Relaxed structures: Fm-3m ThGe(100) on Pm-3n Cr3Si(100)

1 cell of ThGe(100) on 1 of Cr3Si(100), with [01-1] along [010]; the film is strained by +4.0% and +4.0% in the plane and −0.8% along its normal. The learned potential PET-MAD placed the film on the substrate, for up to three pairs of terminations. DFT then relaxed up to 6 Å on each side of the interface, with the rest of the substrate held and the rest of the film rigid, and the same atoms of each slab alone.

The interface (18 Cr, 4 Ge, 6 Si and 4 Th atoms), relaxed in r2SCAN+rVV10:
32
Lattice="4.4659 0 0 0 4.4659 0 0 0 36" pbc="T T F"
Si 4.463 0.002 6.528
Cr 2.231 1.044 6.763
Cr 2.229 3.417 6.762
Cr 0.003 2.234 7.533
Cr 1.092 0.001 8.811
Cr 3.373 0.001 8.81
Si 2.234 2.234 8.853
Cr 0.001 2.234 9.884
Si 0 0.002 11.034
Cr 2.233 1.107 11.034
Cr 2.233 3.361 11.034
Cr 0 2.233 12.137
Cr 1.116 0 13.254
Cr 3.349 0 13.254
Si 2.233 2.233 13.254
Cr 0 2.233 14.342
Si 0 0.001 15.518
Cr 2.233 1.105 15.492
Cr 2.233 3.362 15.492
Cr 0 2.234 16.593
Si 2.233 2.234 17.698
Cr 1.125 0.001 17.772
Cr 3.342 0.001 17.773
Cr 0 2.235 18.69
Ge 0.001 0.002 20.154
Th 2.234 2.235 20.593
Th 0.002 0.004 23.472
Ge 2.235 2.237 23.542
Ge 0 0.006 26.487
Th 2.236 2.237 26.489
Th 0.006 0.004 29.388
Ge 2.242 2.236 29.548

The strained slab of Fm-3m ThGe(100) alone (4 Ge and 4 Th atoms), relaxed in r2SCAN+rVV10:
8
Lattice="4.4659 0 0 0 4.4659 0 0 0 22.4" pbc="T T F"
Ge 0.009 0.005 6.667
Th 2.239 2.238 6.791
Th 0.003 0.006 9.687
Ge 2.236 2.24 9.711
Ge 0.001 0.006 12.698
Th 2.237 2.237 12.699
Th 0.007 0.004 15.598
Ge 2.243 2.236 15.758

The interface (18 Cr, 4 Ge, 6 Si and 4 Th atoms), relaxed in r2SCAN+rVV10:
32
Lattice="4.4659 0 0 0 4.4659 0 0 0 38.4" pbc="T T F"
Cr 0.002 2.225 7.553
Si 2.234 2.236 8.438
Cr 1.016 0.002 8.503
Cr 3.451 0.002 8.502
Cr 0 2.234 9.559
Si 4.465 0.001 10.748
Cr 2.232 1.121 10.711
Cr 2.232 3.345 10.71
Cr 0.001 2.231 11.882
Cr 1.116 0 12.945
Cr 3.349 0 12.945
Si 2.233 2.233 12.945
Cr 0 2.233 14.062
Si 0 0 15.187
Cr 2.233 1.114 15.175
Cr 2.233 3.352 15.175
Cr 0 2.233 16.378
Cr 1.134 0 17.399
Cr 3.332 0 17.399
Si 2.233 2.233 17.399
Cr 0.001 2.233 18.646
Si 4.465 0 19.576
Cr 2.233 1.142 19.592
Cr 2.233 3.324 19.592
Th 0.024 2.233 21.84
Ge 2.265 0 21.891
Th 2.265 0.001 24.882
Ge 0.031 2.233 24.879
Ge 2.262 0.002 27.871
Th 0.032 2.233 27.873
Th 2.267 0 30.772
Ge 0.037 2.232 30.932
